Relaxed structures: In0.5625Ga0.4375As/Al0.3125Ga0.6875P0.125Sb0.875 on InP(001)

Each layer is strained to the substrate's lattice, and an alloy is one quasirandom cell.

Bulk Al0.3125Ga0.6875P0.125Sb0.875, strained in its (001) plane (5 Al, 11 Ga, 2 P and 14 Sb atoms), relaxed in r2SCAN+rVV10:
32
Lattice="8.3226 0 0 0 8.3226 0 0 0 12.3576" pbc="T T T"
Ga 4.135 4.164 0.726
Ga 0.021 4.192 0.752
Ga 4.16 8.319 0.763
Al 8.321 8.302 0.8
Sb 2.098 4.202 2.337
Sb 6.217 4.198 2.337
Sb 2.109 8.284 2.355
Sb 6.208 8.291 2.358
Al 2.087 2.089 3.861
Al 6.234 2.07 3.902
Al 2.24 6.238 4.007
Ga 6.095 6.262 4.019
Sb 0.012 6.265 5.448
Sb 0.023 2.043 5.467
Sb 4.138 2.065 5.471
P 4.142 6.272 5.461
Ga 4.154 4.31 6.838
Ga 8.318 4.163 6.963
Al 4.02 8.177 6.963
Ga 0.14 8.304 7.089
Sb 2.108 4.181 8.458
Sb 6.206 4.186 8.463
P 2.11 8.288 8.454
Sb 6.225 8.3 8.466
Ga 2.109 1.933 9.874
Ga 2.085 6.377 9.905
Ga 6.223 2.08 10.007
Ga 6.245 6.245 10.041
Sb 0.032 2.066 11.531
Sb 4.134 2.055 11.541
Sb 0.035 6.266 11.529
Sb 4.132 6.266 11.537

A superlattice of the two layers (9 Al, 24 As, 26 Ga, 13 In, 3 P and 21 Sb atoms), relaxed in r2SCAN:
96
Lattice="8.3226 0 0 0 8.3226 0 0 0 36.2528" pbc="T T T"
Ga 4.19 4.311 0.701
In 4.193 8.178 0.731
In 8.302 4.192 0.82
In 8.284 8.274 0.878
As 2.206 4.286 2.179
As 6.122 4.2 2.263
As 2.117 8.208 2.338
As 6.195 8.309 2.436
In 2.129 2.139 3.702
Ga 6.183 2.149 3.696
Ga 2.103 6.187 3.718
Ga 6.217 6.194 3.731
As 8.21 2.192 5.112
As 8.321 6.144 5.059
As 4.16 6.153 5.104
As 4.269 2.182 5.211
Ga 4.193 4.205 6.595
Ga 8.283 4.192 6.557
In 4.195 8.293 6.612
In 8.278 8.307 6.58
As 2.072 4.167 7.887
As 6.245 4.266 8.005
As 2.078 0.018 8.103
As 6.234 8.229 8.219
In 6.226 2.149 9.587
In 2.103 2.161 9.578
In 2.101 6.185 9.566
Ga 6.232 6.184 9.565
As 8.219 6.213 10.987
As 0.006 2.102 11.116
As 4.274 6.13 11.075
As 4.163 2.208 11.2
Ga 4.207 4.207 12.631
In 8.288 4.202 12.637
In 4.198 8.296 12.591
In 8.281 8.278 12.589
As 2.18 4.278 14.04
As 2.076 8.216 14.116
As 6.242 0.013 14.228
As 6.152 4.166 14.163
In 2.079 2.11 15.528
Ga 2.108 6.223 15.533
Ga 6.219 6.234 15.537
Ga 6.23 2.106 15.571
As 4.169 6.243 16.929
As 8.317 6.218 16.885
As 4.247 2.091 17.008
As 8.224 2.118 17.034
Ga 4.199 4.187 18.333
Ga 4.177 8.309 18.309
Al 8.298 8.272 18.288
Ga 8.279 4.233 18.377
Sb 2.102 4.207 19.879
Sb 2.089 8.281 19.863
Sb 6.224 8.265 19.914
Sb 6.213 4.221 20.003
Al 2.082 2.079 21.389
Al 6.237 2.039 21.47
Al 2.237 6.248 21.546
Ga 6.086 6.292 21.632
Sb 0.032 2.032 23.021
Sb 4.126 2.055 23.019
Sb 0.023 6.27 23.014
P 4.12 6.279 23.035
Ga 4.146 4.301 24.4
Ga 8.321 4.157 24.513
Al 4.014 8.183 24.532
Ga 0.147 8.303 24.654
Sb 2.1 4.169 26.024
Sb 6.211 4.184 26.023
P 2.108 8.284 26.018
Sb 6.227 8.296 26.028
Ga 2.103 1.916 27.438
Ga 2.081 6.376 27.462
Ga 6.232 2.074 27.571
Ga 6.25 6.242 27.613
Sb 0.039 2.041 29.109
Sb 4.129 2.04 29.091
Sb 0.045 6.276 29.109
Sb 4.125 6.266 29.094
Ga 4.105 4.152 30.617
Ga 0.051 4.18 30.659
Ga 4.16 8.316 30.686
Al 0.007 8.296 30.774
Sb 6.213 4.17 32.174
Sb 2.107 4.183 32.279
Sb 2.141 8.271 32.323
Sb 6.187 8.283 32.307
Al 2.11 2.082 33.832
Al 6.217 2.107 33.804
Ga 6.073 6.182 33.882
Al 2.277 6.208 33.97
Sb 8.298 6.247 35.273
Sb 8.316 2.057 35.351
Sb 4.172 2.169 35.44
P 4.203 6.145 35.397
